Relaxed structures from a DFT study of interstitial H at the extrinsic stacking fault on (111) in Cu (Fm-3m)

They can include metastable forms and reference structures, such as a clean host or a free molecule. Learned potentials proposed many of the starting structures, and made any amorphous part.

A guest at one site (Cu156H), relaxed in r2SCAN:
157
Lattice="7.5852 -4.3793 0 0 8.7586 0 0 0 26.8477" pbc="T T T"
H 2.528 1.46 0.517
Cu 5.057 -2.92 2.067
Cu 7.571 -2.923 2.073
Cu 3.802 -0.741 2.073
Cu 6.324 -0.732 2.063
Cu 5.071 1.457 2.073
Cu 6.319 3.648 2.063
Cu 1.26 3.663 2.073
Cu 3.797 3.663 2.073
Cu 0 5.839 2.067
Cu 2.528 5.842 2.063
Cu 1.255 8.018 2.073
Cu 2.528 1.46 2.158
Cu 2.528 -1.455 4.132
Cu 5.063 -1.462 4.134
Cu 1.256 0.725 4.149
Cu 3.8 0.725 4.149
Cu 6.326 0.725 4.134
Cu 0.005 2.917 4.132
Cu 2.528 2.928 4.149
Cu 5.052 2.917 4.132
Cu 7.579 2.917 4.134
Cu 1.266 5.116 4.134
Cu 3.791 5.116 4.134
Cu 6.316 5.104 4.134
Cu 3.793 -2.186 6.196
Cu 6.324 -2.192 6.196
Cu 2.528 0 6.205
Cu 5.06 -0.002 6.2
Cu 1.264 2.189 6.205
Cu 3.793 2.189 6.205
Cu 6.319 2.187 6.196
Cu 0.003 4.378 6.196
Cu 2.528 4.382 6.2
Cu 5.054 4.378 6.196
Cu 7.582 4.377 6.2
Cu 1.263 6.572 6.196
Cu 5.057 -2.92 8.256
Cu 1.263 -0.73 8.261
Cu 3.794 -0.73 8.261
Cu 6.323 -0.731 8.257
Cu 0 1.459 8.261
Cu 2.528 1.46 8.262
Cu 5.057 1.459 8.261
Cu 6.319 3.648 8.257
Cu 1.265 3.65 8.261
Cu 3.792 3.65 8.261
Cu 0 5.839 8.256
Cu 2.528 5.841 8.257
Cu 2.528 -1.46 10.326
Cu 5.058 -1.46 10.325
Cu 1.264 0.73 10.327
Cu 3.792 0.73 10.327
Cu 6.322 0.729 10.325
Cu 0 2.919 10.326
Cu 2.528 2.919 10.327
Cu 5.057 2.919 10.326
Cu 1.264 5.11 10.325
Cu 3.793 5.11 10.325
Cu 6.32 5.108 10.325
Cu -0.001 7.298 10.325
Cu 5.057 -2.92 12.39
Cu 1.264 -0.73 12.39
Cu 3.793 -0.73 12.39
Cu 6.321 -0.73 12.39
Cu 0 1.459 12.39
Cu 2.528 1.46 12.392
Cu 5.057 1.459 12.39
Cu 1.264 3.65 12.39
Cu 3.793 3.65 12.39
Cu 6.321 3.649 12.39
Cu 0 5.839 12.39
Cu 2.528 5.839 12.39
Cu 3.792 -2.19 14.455
Cu 6.321 -2.19 14.455
Cu 0 0 14.455
Cu 2.528 0 14.454
Cu 5.057 0 14.455
Cu 1.264 2.189 14.454
Cu 3.793 2.189 14.454
Cu 6.321 2.19 14.455
Cu 0 4.379 14.455
Cu 2.528 4.379 14.455
Cu 5.057 4.379 14.455
Cu 1.265 6.569 14.455
Cu 5.057 -2.92 16.521
Cu 1.265 -0.731 16.521
Cu 3.792 -0.731 16.521
Cu 6.321 -0.73 16.521
Cu 0 1.46 16.521
Cu 2.528 1.46 16.521
Cu 5.057 1.46 16.521
Cu 1.264 3.649 16.521
Cu 3.793 3.649 16.521
Cu 6.321 3.649 16.521
Cu 0 5.839 16.521
Cu 2.528 5.839 16.521
Cu 6.321 -3.649 18.581
Cu 5.056 -1.46 18.581
Cu 1.264 0.73 18.58
Cu 3.793 0.73 18.58
Cu 6.321 0.73 18.581
Cu -0.001 2.92 18.582
Cu 2.528 2.919 18.58
Cu 5.058 2.92 18.582
Cu 1.264 5.109 18.581
Cu 3.793 5.109 18.581
Cu 0.001 7.298 18.581
Cu 2.528 7.298 18.582
Cu 6.319 -2.188 20.644
Cu 0.001 0 20.641
Cu 2.528 0 20.64
Cu 5.056 0 20.641
Cu 7.583 0 20.644
Cu 1.265 2.189 20.64
Cu 3.792 2.189 20.64
Cu 6.323 2.191 20.644
Cu 2.528 4.378 20.641
Cu 5.059 4.38 20.644
Cu 1.265 6.567 20.644
Cu 3.792 6.567 20.644
Cu 5.057 -2.92 22.71
Cu 7.584 -2.917 22.7
Cu 3.791 -0.732 22.7
Cu 6.316 -0.727 22.707
Cu 2.528 1.46 22.701
Cu 5.058 1.462 22.7
Cu 1.261 3.649 22.7
Cu 3.795 3.649 22.7
Cu 6.326 3.652 22.707
Cu 0 5.839 22.71
Cu 2.528 5.833 22.707
Cu 1.266 8.026 22.7
Cu 6.326 -3.643 24.773
Cu 5.049 -1.459 24.773
Cu 7.573 -1.453 24.761
Cu 1.26 0.727 24.754
Cu 3.797 0.727 24.754
Cu 6.316 0.736 24.773
Cu 2.528 2.925 24.754
Cu 5.069 2.926 24.761
Cu 1.261 5.101 24.773
Cu 3.796 5.101 24.773
Cu 0.008 7.3 24.773
Cu 2.528 7.285 24.761
Cu 6.309 -2.189 26.842
Cu 2.528 -0.083 26.811
Cu 5.066 -0.005 26.84
Cu 7.579 0.01 26.842
Cu 1.193 2.231 26.811
Cu 3.864 2.231 26.811
Cu 6.333 2.19 26.842
Cu 2.528 4.389 26.84
Cu 5.063 4.389 26.842
Cu 7.576 4.374 26.84
Cu 1.259 6.558 26.842
Cu 3.798 6.558 26.842
